Relaxed structures from a DFT study of Cu at the coincidence interface of Ru(0001) with Ti(0001)

They can include metastable forms and reference structures, such as a clean host or a free molecule. Learned potentials proposed many of the starting structures, and made any amorphous part.

A periodic cell (CuRu95Ti52), relaxed in r2SCAN with the first 29 atoms held:
148
Lattice="10.8168 0 0 -5.4084 9.3676 0 -5.4084 3.1225 21.8611" pbc="T T T"
Ti -4.581 6.018 18.827
Ti 5.49 3.174 18.908
Ti -2.504 3.744 18.884
Ti 0.239 4.628 18.886
Ti 3.228 5.356 18.884
Ti -1.746 6.794 18.908
Ti 1.175 7.486 18.897
Ti -6.671 8.085 18.908
Ti -3.651 8.953 18.884
Ti -0.779 9.666 18.897
Ti -8.731 10.269 18.897
Ti -5.787 10.888 18.886
Ti -2.787 11.906 18.886
Ru 3.575 4.398 21.034
Ru -4.574 4.484 21.018
Ru -1.848 4.523 21.034
Ru -5.912 6.779 21.018
Ru -3.257 6.791 21.018
Ru -0.455 6.775 21.002
Ru 2.245 6.794 21.012
Ru -4.653 9.132 21.034
Ru -1.913 9.085 21.012
Ru 0.827 9.14 21.046
Ru -7.3 9.213 21.002
Ru -0.58 11.433 21.002
Ru -8.667 11.541 21.012
Ru 0.93 4.431 21.095
Ru -3.303 11.407 21.095
Ru -5.962 11.584 21.095
Ru -0.524 2.113 1.322
Ru 2.182 2.115 1.322
Ru 4.906 2.117 1.341
Ru 7.613 2.123 1.349
Ru 3.545 4.44 1.319
Ru -1.868 4.476 1.319
Ru 0.827 4.457 1.322
Ru 6.255 4.458 1.31
Ru -3.239 6.814 1.311
Ru -0.536 6.815 1.341
Ru 2.177 6.774 1.349
Ru 4.877 6.782 1.311
Ru -4.602 9.138 1.32
Ru 3.524 9.121 1.342
Ru -1.895 9.156 1.349
Ru 0.828 9.141 1.364
Ru 0.828 1.333 3.438
Ru 3.53 1.343 3.439
Ru 8.951 1.333 3.441
Ru -0.524 3.677 3.438
Ru 2.183 3.676 3.438
Ru 4.889 3.679 3.426
Ru 7.599 3.681 3.434
Ru -1.879 6.019 3.426
Ru 0.823 6.011 3.44
Ru 3.533 6.007 3.434
Ru 6.238 6.018 3.448
Ru -3.236 8.365 3.434
Ru 4.885 8.356 3.427
Ru 6.243 1.341 3.459
Ru -0.532 8.361 3.458
Ru 2.184 8.352 3.458
Ru 6.236 4.452 5.546
Ru -3.219 6.799 5.546
Ru 4.885 6.804 5.547
Ru -0.522 2.116 5.589
Ru 2.183 2.114 5.588
Ru 4.877 2.107 5.593
Ru 7.59 2.109 5.599
Ru -1.875 4.452 5.592
Ru 0.831 4.457 5.588
Ru 3.532 4.459 5.591
Ru -0.51 6.794 5.593
Ru 2.179 6.803 5.599
Ru -4.574 9.142 5.592
Ru -1.868 9.142 5.599
Ru 0.83 9.14 5.588
Ru 3.533 9.153 5.593
Cu -4.575 6.017 7.614
Ru -1.883 1.346 7.715
Ru 0.834 1.335 7.703
Ru 3.529 1.319 7.714
Ru 6.223 1.331 7.719
Ru -3.24 3.673 7.692
Ru -0.521 3.674 7.702
Ru 2.181 3.678 7.702
Ru 4.863 3.659 7.687
Ru -1.846 6.005 7.688
Ru 0.848 6.02 7.713
Ru 3.539 6.031 7.691
Ru -3.215 8.349 7.692
Ru -0.51 8.347 7.719
Ru -5.932 8.39 7.688
Ru 2.188 8.376 7.719
Ru -1.894 4.385 9.839
Ru 3.487 4.511 9.838
Ru 6.142 4.518 9.763
Ru -3.226 6.681 9.765
Ru 4.993 6.851 9.76
Ru 0.832 9.14 9.848
Ru -4.505 9.155 9.841
Ru -0.487 2.122 9.876
Ru 2.16 2.14 9.876
Ru 4.827 2.121 9.89
Ru 7.529 2.131 9.885
Ru 0.822 4.423 9.878
Ru -0.493 6.743 9.889
Ru 2.23 6.845 9.884
Ru -1.854 9.079 9.886
Ru 3.573 9.189 9.891
Ti -2.007 2.119 11.982
Ti 3.825 3.57 12.003
Ti -4.014 4.239 11.961
Ti -1.255 5.16 12
Ti 1.57 5.745 11.98
Ti 4.408 6.422 11.954
Ti -3.326 7.402 11.958
Ti -0.421 8.012 11.999
Ti 2.427 8.632 11.998
Ti -5.497 9.336 12.001
Ti -2.489 10.199 11.983
Ti 0.469 10.787 12.001
Ti 0.829 2.899 12.073
Ti -4.583 6.02 14.24
Ti 2.512 2.439 14.327
Ti 5.412 3.145 14.278
Ti -2.468 3.825 14.291
Ti 0.382 4.588 14.326
Ti 3.279 5.288 14.289
Ti -1.683 6.745 14.276
Ti 1.237 7.455 14.287
Ti -6.661 8.167 14.275
Ti -3.738 8.947 14.292
Ti -0.842 9.631 14.289
Ti 2.085 10.344 14.287
Ti -5.823 11.035 14.327
Ti 0.827 2.897 16.631
Ti 3.788 3.632 16.583
Ti -4.138 4.337 16.552
Ti -1.29 5.094 16.581
Ti 1.653 5.768 16.601
Ti -6.258 6.475 16.551
Ti -3.345 7.244 16.551
Ti -0.433 7.941 16.608
Ti 2.496 8.65 16.607
Ti -5.426 9.332 16.582
Ti -2.507 10.117 16.603
Ti 0.418 10.831 16.607
Ti -7.479 11.542 16.602

A slab (CuRu96Ti52, net moment 12.9 μB), relaxed in r2SCAN with the first 29 atoms held:
149
Lattice="10.8168 0 0 -5.4084 9.3676 0 0 0 32.56" pbc="T T F"
Ti 4.628 0.299 13.322
Ti 7.493 0.902 13.322
Ti -0.381 1.521 13.312
Ti 2.62 2.539 13.312
Ti 5.489 3.175 13.334
Ti 8.312 3.745 13.309
Ti 0.238 4.629 13.312
Ti 3.227 5.357 13.309
Ti 6.235 6.019 13.253
Ti -1.747 6.795 13.334
Ti 1.174 7.487 13.322
Ti 4.145 8.086 13.334
Ti -3.652 8.955 13.309
Ru 4.827 2.066 15.428
Ru 7.557 2.175 15.438
Ru 6.242 4.485 15.444
Ru -3.258 6.792 15.444
Ru -0.456 6.776 15.428
Ru 2.244 6.795 15.438
Ru 4.903 6.78 15.444
Ru -1.915 9.086 15.438
Ru 3.516 9.214 15.428
Ru 2.104 2.04 15.521
Ru -0.555 2.217 15.521
Ru 0.929 4.432 15.521
Ru 3.573 4.399 15.46
Ru -1.849 4.524 15.46
Ru -4.655 9.133 15.46
Ru 0.826 9.141 15.472
Cu 7.1 2.63 4.703
Ti -1.277 5.018 6.446
Ti -0.006 0.032 6.5
Ti 2.922 0.744 6.517
Ti 0.837 2.89 6.517
Ti 3.778 3.61 6.452
Ti 6.653 4.346 6.536
Ti 1.643 5.777 6.526
Ti 4.567 6.51 6.509
Ti -3.343 7.212 6.499
Ti -0.432 7.946 6.52
Ti 2.469 8.704 6.468
Ti 5.818 1.445 6.554
Ti 8.755 2.164 6.565
Ti -1.663 6.699 8.642
Ti 4.135 8.201 8.647
Ti 4.548 0.229 8.709
Ti 7.488 0.969 8.708
Ti -0.362 1.685 8.713
Ti 2.511 2.448 8.666
Ti 5.387 3.143 8.685
Ti 8.322 3.869 8.688
Ti 0.374 4.569 8.669
Ti 3.327 5.274 8.651
Ti 6.222 6.051 8.687
Ti 1.261 7.477 8.668
Ti -3.744 8.898 8.656
Ti 2.883 0.764 11.044
Ti 8.754 2.173 11.044
Ti 3.788 3.636 11.024
Ti 6.678 4.32 11.013
Ti -1.292 5.097 11.023
Ti 1.643 5.762 11.042
Ti 4.531 6.485 11.012
Ti -3.32 7.259 11.011
Ti 5.391 9.311 11.023
Ti 5.827 1.468 11.055
Ti 0.834 2.905 11.071
Ti -0.436 7.933 11.053
Ti 2.495 8.645 11.056
Ru 2.172 0.527 17.63
Ru 4.87 0.539 17.597
Ru 7.577 0.572 17.596
Ru 10.275 0.572 17.625
Ru 0.825 2.897 17.649
Ru 3.521 2.876 17.625
Ru 6.21 2.894 17.599
Ru 8.915 2.914 17.631
Ru -0.505 5.242 17.625
Ru 2.203 5.249 17.63
Ru 4.882 5.237 17.608
Ru 7.587 5.24 17.608
Ru -1.865 7.561 17.598
Ru 0.843 7.58 17.596
Ru 3.538 7.603 17.598
Ru 6.231 7.582 17.608
Ru -0.539 2.12 19.728
Ru 2.179 2.103 19.728
Ru 4.882 2.107 19.71
Ru 7.574 2.121 19.715
Ru -1.88 4.468 19.72
Ru 0.834 4.465 19.728
Ru 3.538 4.452 19.719
Ru 6.234 4.457 19.715
Ru -3.231 6.8 19.716
Ru -0.52 6.804 19.71
Ru 2.187 6.807 19.714
Ru 4.88 6.8 19.715
Ru -4.593 9.136 19.72
Ru -1.878 9.129 19.714
Ru 0.825 9.141 19.712
Ru 3.521 9.145 19.71
Ru 2.174 0.552 21.87
Ru 4.878 0.553 21.863
Ru 7.582 0.558 21.863
Ru 10.287 0.556 21.87
Ru 0.823 2.897 21.864
Ru 3.527 2.896 21.87
Ru 6.228 2.899 21.87
Ru 8.934 2.899 21.87
Ru -0.527 5.239 21.87
Ru 2.178 5.24 21.87
Ru 4.88 5.24 21.87
Ru 7.582 5.239 21.87
Ru -1.881 7.578 21.87
Ru 0.826 7.582 21.863
Ru 3.53 7.583 21.87
Ru 6.233 7.58 21.871
Ru -0.53 2.116 24.012
Ru 2.175 2.115 24.012
Ru 4.88 2.114 24.008
Ru 7.582 2.116 24.01
Ru -1.88 4.459 24.013
Ru 0.824 4.458 24.012
Ru 3.528 4.456 24.013
Ru 6.232 4.458 24.013
Ru -3.233 6.8 24.014
Ru -0.528 6.801 24.009
Ru 2.176 6.8 24.01
Ru 4.879 6.799 24.014
Ru -4.587 9.142 24.013
Ru -1.881 9.141 24.01
Ru 0.823 9.142 24.009
Ru 3.525 9.142 24.008
Ru 2.175 0.555 26.055
Ru 4.882 0.555 26.055
Ru 7.583 0.554 26.055
Ru 10.287 0.555 26.056
Ru 0.824 2.897 26.054
Ru 3.528 2.896 26.056
Ru 6.234 2.895 26.056
Ru 8.937 2.898 26.056
Ru -0.527 5.24 26.056
Ru 2.176 5.238 26.056
Ru 4.881 5.238 26.056
Ru 7.585 5.24 26.056
Ru -1.88 7.583 26.056
Ru 0.823 7.583 26.055
Ru 3.526 7.58 26.056
Ru 6.23 7.581 26.056

A slab (CuRu96Ti52, net moment 12.9 μB), relaxed in r2SCAN with the first 29 atoms held:
149
Lattice="10.8168 0 0 -5.4084 9.3676 0 0 0 32.56" pbc="T T F"
Ti 4.628 0.299 13.322
Ti 7.493 0.902 13.322
Ti -0.381 1.521 13.312
Ti 2.62 2.539 13.312
Ti 5.489 3.175 13.334
Ti 8.312 3.745 13.309
Ti 0.238 4.629 13.312
Ti 3.227 5.357 13.309
Ti 6.235 6.019 13.253
Ti -1.747 6.795 13.334
Ti 1.174 7.487 13.322
Ti 4.145 8.086 13.334
Ti -3.652 8.955 13.309
Ru 4.827 2.066 15.428
Ru 7.557 2.175 15.438
Ru 6.242 4.485 15.444
Ru -3.258 6.792 15.444
Ru -0.456 6.776 15.428
Ru 2.244 6.795 15.438
Ru 4.903 6.78 15.444
Ru -1.915 9.086 15.438
Ru 3.516 9.214 15.428
Ru 2.104 2.04 15.521
Ru -0.555 2.217 15.521
Ru 0.929 4.432 15.521
Ru 3.573 4.399 15.46
Ru -1.849 4.524 15.46
Ru -4.655 9.133 15.46
Ru 0.826 9.141 15.472
Cu -0.837 3.346 4.7
Ti -0.021 0.065 6.446
Ti 2.911 0.759 6.515
Ti 5.839 1.448 6.516
Ti 3.745 3.611 6.508
Ti 6.7 4.33 6.451
Ti -1.251 5.064 6.539
Ti 1.621 5.744 6.467
Ti 4.573 6.496 6.507
Ti -3.337 7.232 6.505
Ti -0.431 7.938 6.513
Ti 2.475 8.65 6.524
Ti 8.732 2.155 6.561
Ti 0.84 2.892 6.554
Ti 5.423 3.158 8.646
Ti 6.243 5.992 8.648
Ti 4.185 8.206 8.647
Ti -3.775 8.916 8.645
Ti 4.57 0.255 8.674
Ti 7.462 0.949 8.712
Ti -0.399 1.683 8.708
Ti 2.523 2.425 8.711
Ti 8.304 3.856 8.688
Ti 0.41 4.574 8.707
Ti 3.297 5.311 8.65
Ti -1.683 6.768 8.686
Ti 1.243 7.425 8.666
Ti 2.897 0.74 11.044
Ti 8.754 2.173 11.045
Ti 3.798 3.643 11.022
Ti 6.678 4.323 11.015
Ti -1.295 5.095 11.023
Ti 1.649 5.76 11.046
Ti 4.543 6.483 11.009
Ti -3.344 7.255 11.011
Ti 5.39 9.326 11.023
Ti 5.815 1.474 11.054
Ti 0.826 2.896 11.072
Ti -0.426 7.949 11.054
Ti 2.499 8.635 11.054
Ru 2.172 0.527 17.63
Ru 4.87 0.539 17.596
Ru 7.577 0.572 17.597
Ru 10.275 0.572 17.625
Ru 0.825 2.896 17.649
Ru 3.521 2.876 17.625
Ru 6.209 2.894 17.598
Ru 8.915 2.914 17.631
Ru -0.505 5.242 17.625
Ru 2.203 5.249 17.63
Ru 4.882 5.237 17.608
Ru 7.587 5.24 17.608
Ru -1.865 7.561 17.598
Ru 0.843 7.58 17.596
Ru 3.538 7.603 17.598
Ru 6.231 7.582 17.608
Ru -0.539 2.12 19.728
Ru 2.179 2.103 19.728
Ru 4.882 2.107 19.71
Ru 7.574 2.121 19.715
Ru -1.88 4.468 19.72
Ru 0.834 4.465 19.728
Ru 3.538 4.452 19.72
Ru 6.234 4.457 19.715
Ru -3.231 6.8 19.716
Ru -0.52 6.804 19.71
Ru 2.187 6.807 19.714
Ru 4.88 6.8 19.716
Ru -4.593 9.136 19.72
Ru -1.878 9.129 19.714
Ru 0.825 9.141 19.712
Ru 3.521 9.145 19.71
Ru 2.174 0.552 21.87
Ru 4.878 0.553 21.863
Ru 7.582 0.558 21.863
Ru 10.287 0.556 21.87
Ru 0.823 2.897 21.864
Ru 3.527 2.896 21.87
Ru 6.229 2.899 21.87
Ru 8.934 2.899 21.87
Ru -0.527 5.239 21.87
Ru 2.178 5.24 21.87
Ru 4.88 5.24 21.87
Ru 7.583 5.239 21.87
Ru -1.881 7.578 21.87
Ru 0.826 7.582 21.863
Ru 3.53 7.583 21.87
Ru 6.233 7.58 21.871
Ru -0.53 2.116 24.012
Ru 2.175 2.115 24.012
Ru 4.88 2.114 24.008
Ru 7.582 2.116 24.01
Ru -1.88 4.459 24.013
Ru 0.824 4.458 24.012
Ru 3.528 4.456 24.013
Ru 6.232 4.458 24.014
Ru -3.233 6.8 24.014
Ru -0.528 6.801 24.008
Ru 2.176 6.8 24.01
Ru 4.879 6.799 24.014
Ru -4.587 9.142 24.013
Ru -1.88 9.141 24.01
Ru 0.823 9.142 24.009
Ru 3.525 9.142 24.008
Ru 2.175 0.555 26.055
Ru 4.882 0.555 26.055
Ru 7.583 0.554 26.055
Ru 10.287 0.555 26.056
Ru 0.824 2.897 26.054
Ru 3.528 2.896 26.056
Ru 6.234 2.895 26.057
Ru 8.937 2.898 26.056
Ru -0.527 5.24 26.056
Ru 2.176 5.238 26.056
Ru 4.881 5.238 26.056
Ru 7.585 5.24 26.056
Ru -1.88 7.583 26.056
Ru 0.823 7.583 26.055
Ru 3.526 7.58 26.056
Ru 6.231 7.581 26.056

A slab (CuRu96Ti52, net moment 12.9 μB), relaxed in r2SCAN with the first 29 atoms held:
149
Lattice="10.8168 0 0 -5.4084 9.3676 0 0 0 32.56" pbc="T T F"
Ti 4.628 0.299 13.322
Ti 7.493 0.902 13.322
Ti -0.381 1.521 13.312
Ti 2.62 2.539 13.312
Ti 5.489 3.175 13.334
Ti 8.312 3.745 13.309
Ti 0.238 4.629 13.312
Ti 3.227 5.357 13.309
Ti 6.235 6.019 13.253
Ti -1.747 6.795 13.334
Ti 1.174 7.487 13.322
Ti 4.145 8.086 13.334
Ti -3.652 8.955 13.309
Ru 4.827 2.066 15.428
Ru 7.557 2.175 15.438
Ru 6.242 4.485 15.444
Ru -3.258 6.792 15.444
Ru -0.456 6.776 15.428
Ru 2.244 6.795 15.438
Ru 4.903 6.78 15.444
Ru -1.915 9.086 15.438
Ru 3.516 9.214 15.428
Ru 2.104 2.04 15.521
Ru -0.555 2.217 15.521
Ru 0.929 4.432 15.521
Ru 3.573 4.399 15.46
Ru -1.849 4.524 15.46
Ru -4.655 9.133 15.46
Ru 0.826 9.141 15.472
Cu 2.863 6.961 4.703
Ti 3.716 3.657 6.446
Ti 2.913 0.748 6.524
Ti 5.828 1.461 6.52
Ti 8.73 2.157 6.516
Ti 0.816 2.889 6.516
Ti 6.649 4.35 6.498
Ti -1.237 5.047 6.5
Ti 4.577 6.493 6.537
Ti -3.324 7.217 6.51
Ti -0.374 7.939 6.468
Ti 5.376 9.351 6.451
Ti 1.635 5.763 6.566
Ti 2.482 8.666 6.555
Ti 5.365 3.152 8.642
Ti -1.641 6.745 8.646
Ti 4.575 0.229 8.669
Ti 7.473 1.008 8.709
Ti -0.404 1.661 8.666
Ti 2.502 2.451 8.668
Ti 8.31 3.854 8.656
Ti 0.373 4.531 8.714
Ti 3.33 5.285 8.689
Ti 6.269 6.014 8.687
Ti 1.235 7.459 8.709
Ti 4.168 8.19 8.684
Ti -3.771 8.911 8.651
Ti 2.898 0.756 11.042
Ti 8.768 2.181 11.044
Ti 3.79 3.629 11.023
Ti 6.677 4.304 11.012
Ti -1.31 5.103 11.023
Ti 1.643 5.76 11.045
Ti 4.542 6.483 11.012
Ti -3.325 7.26 11.012
Ti 5.393 9.327 11.024
Ti 5.819 1.469 11.054
Ti 0.83 2.884 11.071
Ti -0.44 7.942 11.055
Ti 2.498 8.646 11.055
Ru 2.172 0.527 17.63
Ru 4.87 0.539 17.597
Ru 7.577 0.572 17.597
Ru 10.275 0.572 17.625
Ru 0.825 2.896 17.649
Ru 3.521 2.876 17.625
Ru 6.209 2.894 17.598
Ru 8.915 2.915 17.63
Ru -0.506 5.242 17.624
Ru 2.203 5.25 17.631
Ru 4.882 5.237 17.608
Ru 7.587 5.24 17.608
Ru -1.865 7.561 17.598
Ru 0.843 7.58 17.596
Ru 3.538 7.603 17.598
Ru 6.231 7.582 17.608
Ru -0.539 2.12 19.728
Ru 2.179 2.103 19.728
Ru 4.882 2.107 19.71
Ru 7.574 2.121 19.714
Ru -1.88 4.468 19.72
Ru 0.834 4.466 19.728
Ru 3.538 4.452 19.719
Ru 6.234 4.457 19.715
Ru -3.231 6.8 19.716
Ru -0.52 6.804 19.71
Ru 2.187 6.807 19.714
Ru 4.88 6.8 19.715
Ru -4.593 9.136 19.72
Ru -1.878 9.129 19.714
Ru 0.825 9.141 19.712
Ru 3.521 9.145 19.71
Ru 2.174 0.552 21.87
Ru 4.878 0.553 21.863
Ru 7.582 0.558 21.863
Ru 10.287 0.556 21.87
Ru 0.823 2.897 21.864
Ru 3.527 2.897 21.87
Ru 6.228 2.899 21.87
Ru 8.934 2.899 21.87
Ru -0.527 5.239 21.87
Ru 2.178 5.24 21.87
Ru 4.88 5.24 21.87
Ru 7.582 5.239 21.87
Ru -1.881 7.578 21.87
Ru 0.826 7.582 21.863
Ru 3.53 7.583 21.87
Ru 6.233 7.58 21.871
Ru -0.53 2.116 24.012
Ru 2.175 2.115 24.012
Ru 4.88 2.114 24.008
Ru 7.582 2.116 24.009
Ru -1.88 4.459 24.013
Ru 0.823 4.458 24.012
Ru 3.528 4.456 24.013
Ru 6.232 4.458 24.013
Ru -3.233 6.8 24.014
Ru -0.528 6.801 24.008
Ru 2.176 6.8 24.01
Ru 4.879 6.799 24.014
Ru -4.587 9.142 24.013
Ru -1.881 9.141 24.01
Ru 0.823 9.142 24.009
Ru 3.525 9.142 24.008
Ru 2.174 0.555 26.055
Ru 4.882 0.555 26.055
Ru 7.583 0.554 26.055
Ru 10.287 0.555 26.056
Ru 0.824 2.897 26.054
Ru 3.528 2.896 26.056
Ru 6.234 2.896 26.056
Ru 8.937 2.898 26.056
Ru -0.527 5.24 26.056
Ru 2.176 5.238 26.056
Ru 4.881 5.238 26.056
Ru 7.585 5.24 26.056
Ru -1.88 7.583 26.056
Ru 0.823 7.583 26.055
Ru 3.526 7.58 26.056
Ru 6.23 7.581 26.056

A slab (CuRu95Ti52, net moment 14.4 μB), relaxed in r2SCAN with the first 29 atoms held:
148
Lattice="10.8168 0 0 -5.4084 9.3676 0 0 0 32.56" pbc="T T F"
Ti 4.628 0.299 13.322
Ti 7.493 0.902 13.322
Ti -0.381 1.521 13.312
Ti 2.62 2.539 13.312
Ti 5.489 3.175 13.334
Ti 8.312 3.745 13.309
Ti 0.238 4.629 13.312
Ti 3.227 5.357 13.309
Ti 6.235 6.019 13.253
Ti -1.747 6.795 13.334
Ti 1.174 7.487 13.322
Ti 4.145 8.086 13.334
Ti -3.652 8.955 13.309
Ru 4.827 2.066 15.428
Ru 7.557 2.175 15.438
Ru 6.242 4.485 15.444
Ru -3.258 6.792 15.444
Ru -0.456 6.776 15.428
Ru 2.244 6.795 15.438
Ru 4.903 6.78 15.444
Ru -1.915 9.086 15.438
Ru 3.516 9.214 15.428
Ru 2.104 2.04 15.521
Ru -0.555 2.217 15.521
Ru 0.929 4.432 15.521
Ru 3.573 4.399 15.46
Ru -1.849 4.524 15.46
Ru -4.655 9.133 15.46
Ru 0.826 9.141 15.472
Ti -0.004 0.019 6.499
Ti 2.913 0.748 6.516
Ti 5.826 1.452 6.516
Ti 8.742 2.165 6.516
Ti 0.828 2.896 6.511
Ti 3.735 3.615 6.499
Ti 6.655 4.337 6.499
Ti -1.249 5.054 6.499
Ti 1.646 5.776 6.516
Ti 4.57 6.497 6.498
Ti -3.333 7.223 6.499
Ti -0.422 7.948 6.516
Ti 2.486 8.656 6.515
Ti 4.569 0.256 8.682
Ti 7.487 0.976 8.682
Ti -0.405 1.692 8.683
Ti 2.487 2.432 8.683
Ti 5.397 3.141 8.662
Ti 8.315 3.854 8.662
Ti 0.401 4.565 8.683
Ti 3.323 5.301 8.663
Ti 6.236 6.019 8.66
Ti -1.668 6.731 8.662
Ti 1.244 7.457 8.682
Ti 4.163 8.184 8.661
Ti -3.745 8.902 8.663
Ti 2.899 0.754 11.045
Ti 8.754 2.173 11.046
Ti 3.791 3.634 11.025
Ti 6.679 4.321 11.014
Ti -1.295 5.093 11.024
Ti 1.645 5.759 11.045
Ti 4.544 6.483 11.012
Ti -3.334 7.252 11.013
Ti 5.392 9.327 11.024
Ti 5.828 1.467 11.055
Ti 0.828 2.895 11.071
Ti -0.436 7.941 11.054
Ti 2.498 8.646 11.055
Ru 2.174 0.527 17.633
Ru 4.87 0.539 17.593
Ru 7.577 0.572 17.594
Ru 10.274 0.572 17.627
Ru 3.52 2.876 17.624
Ru 6.209 2.894 17.598
Ru 8.916 2.914 17.629
Ru -0.505 5.243 17.621
Ru 2.203 5.25 17.628
Ru 4.881 5.237 17.608
Ru 7.587 5.241 17.607
Ru -1.865 7.562 17.596
Ru 0.843 7.58 17.608
Ru 3.538 7.604 17.595
Ru 6.231 7.582 17.608
Ru 0.825 2.898 17.651
Ru -0.54 2.12 19.728
Ru 2.179 2.104 19.728
Ru 4.881 2.107 19.709
Ru 7.575 2.122 19.713
Ru -1.88 4.468 19.718
Ru 0.834 4.466 19.738
Ru 3.538 4.452 19.718
Ru 6.234 4.457 19.715
Ru -3.232 6.8 19.714
Ru -0.521 6.804 19.71
Ru 2.187 6.807 19.713
Ru 4.881 6.801 19.714
Ru -4.593 9.136 19.72
Ru -1.878 9.13 19.725
Ru 0.824 9.142 19.711
Ru 3.521 9.146 19.72
Ru 2.177 0.551 21.873
Ru 4.88 0.556 21.86
Ru 7.581 0.561 21.859
Ru 10.285 0.555 21.873
Ru 0.823 2.9 21.867
Ru 3.528 2.897 21.866
Ru 6.228 2.896 21.873
Ru 8.933 2.901 21.867
Ru -0.531 5.239 21.866
Ru 2.182 5.24 21.867
Ru 4.877 5.243 21.873
Ru 7.586 5.24 21.872
Ru -1.883 7.575 21.867
Ru 0.826 7.582 21.866
Ru 3.532 7.582 21.866
Ru 6.233 7.58 21.866
Ru -0.528 2.115 24.01
Ru 2.174 2.116 24.01
Ru 4.875 2.12 24.014
Ru 7.586 2.122 24.014
Ru -1.884 4.454 24.017
Ru 0.823 4.463 24.014
Ru 3.53 4.45 24.018
Ru 6.231 4.459 24.003
Ru -3.24 6.8 24.018
Ru -0.511 6.813 23.98
Ru 2.159 6.811 23.981
Ru 4.886 6.801 24.018
Ru -4.587 9.143 24.01
Ru -1.878 9.139 24.012
Ru 0.823 9.121 23.98
Ru 3.522 9.14 24.009
Ru 4.89 0.566 26.046
Ru 7.572 0.567 26.045
Ru -0.542 5.242 26.048
Ru 2.189 5.241 26.047
Ru -1.887 7.571 26.049
Ru 3.532 7.566 26.047
Ru 2.162 0.561 26.057
Ru 10.298 0.562 26.059
Ru 0.822 2.884 26.056
Ru 3.527 2.895 26.052
Ru 6.236 2.907 26.055
Ru 8.938 2.898 26.051
Ru 4.889 5.235 26.054
Ru 7.574 5.233 26.056
Ru 6.23 7.583 26.052
Cu 0.823 7.582 26.152
